Relaxed structures: ScNi4Ga

One point defect at a time was put into ScNi4Ga: Sc vacancy; Ga-on-Sc antisite. The perfect cell has 36 atoms. Its lattice was held, and the atoms relaxed.

ScNi4Ga (Cmmm), relaxed in PBEsol:
{"group": "Cmmm", "cell": {"a": 4.779, "b": 8.141, "c": 3.968}, "sites": [["Ga", "2c", 0, 0.5, 0.5], ["Ni", "4f", 0.25, 0.25, 0.5], ["Ni", "4i", 0, 0.3288, 0], ["Sc", "2a", 0, 0, 0]]}

A neutral Sc vacancy in ScNi4Ga (Cmmm), 36-atom cell, relaxed in r2SCAN:
{"group": "Cmmm", "cell": {"a": 8.173, "b": 14.393, "c": 7.958}, "sites": [["Ga", "4l", 0, 0.5, 0.2403], ["Ga", "8n", 0, 0.1633, 0.2454], ["Ni", "4g", 0.1904, 0.5, 0], ["Ni", "4h", 0.1682, 0.5, 0.5], ["Ni", "8m", 0.25, 0.25, 0.2505], ["Ni", "8p", 0.1749, 0.1657, 0], ["Ni", "8q", 0.1684, 0.1667, 0.5], ["Ni", "16r", 0.244, 0.4153, 0.2524], ["Sc", "2d", 0, 0, 0.5], ["Sc", "4i", 0, 0.3337, 0], ["Sc", "4j", 0, 0.334, 0.5]]}

A neutral Sc vacancy in ScNi4Ga (Cmmm), 36-atom cell, relaxed in PBEsol:
{"group": "Cmmm", "cell": {"a": 8.141, "b": 14.338, "c": 7.937}, "sites": [["Ga", "4l", 0, 0.5, 0.2392], ["Ga", "8n", 0, 0.1629, 0.2449], ["Ni", "4g", 0.1919, 0.5, 0], ["Ni", "4h", 0.1676, 0.5, 0.5], ["Ni", "8m", 0.25, 0.25, 0.2507], ["Ni", "8p", 0.1758, 0.1658, 0], ["Ni", "8q", 0.1684, 0.1668, 0.5], ["Ni", "16r", 0.2439, 0.4153, 0.2527], ["Sc", "2d", 0, 0, 0.5], ["Sc", "4i", 0, 0.3336, 0], ["Sc", "4j", 0, 0.3338, 0.5]]}

A neutral Ga-on-Sc antisite in ScNi4Ga (Cmmm), 36-atom cell, relaxed in r2SCAN:
{"group": "Cmmm", "cell": {"a": 8.173, "b": 14.393, "c": 7.958}, "sites": [["Ga", "2a", 0, 0, 0], ["Ga", "4l", 0, 0.5, 0.2433], ["Ga", "8n", 0, 0.1682, 0.2543], ["Ni", "4g", 0.1845, 0.5, 0], ["Ni", "4h", 0.1689, 0.5, 0.5], ["Ni", "8m", 0.25, 0.25, 0.2428], ["Ni", "8p", 0.1624, 0.1574, 0], ["Ni", "8q", 0.172, 0.1691, 0.5], ["Ni", "16r", 0.2471, 0.416, 0.2538], ["Sc", "2d", 0, 0, 0.5], ["Sc", "4i", 0, 0.3314, 0], ["Sc", "4j", 0, 0.3356, 0.5]]}

A neutral Ga-on-Sc antisite in ScNi4Ga (Cmmm), 36-atom cell, relaxed in PBEsol:
{"group": "Cmmm", "cell": {"a": 8.141, "b": 14.338, "c": 7.937}, "sites": [["Ga", "2a", 0, 0, 0], ["Ga", "4l", 0, 0.5, 0.2429], ["Ga", "8n", 0, 0.168, 0.2541], ["Ni", "4g", 0.1849, 0.5, 0], ["Ni", "4h", 0.1686, 0.5, 0.5], ["Ni", "8m", 0.25, 0.25, 0.2429], ["Ni", "8p", 0.1633, 0.1581, 0], ["Ni", "8q", 0.1724, 0.1692, 0.5], ["Ni", "16r", 0.2473, 0.416, 0.2539], ["Sc", "2d", 0, 0, 0.5], ["Sc", "4i", 0, 0.3316, 0], ["Sc", "4j", 0, 0.3355, 0.5]]}
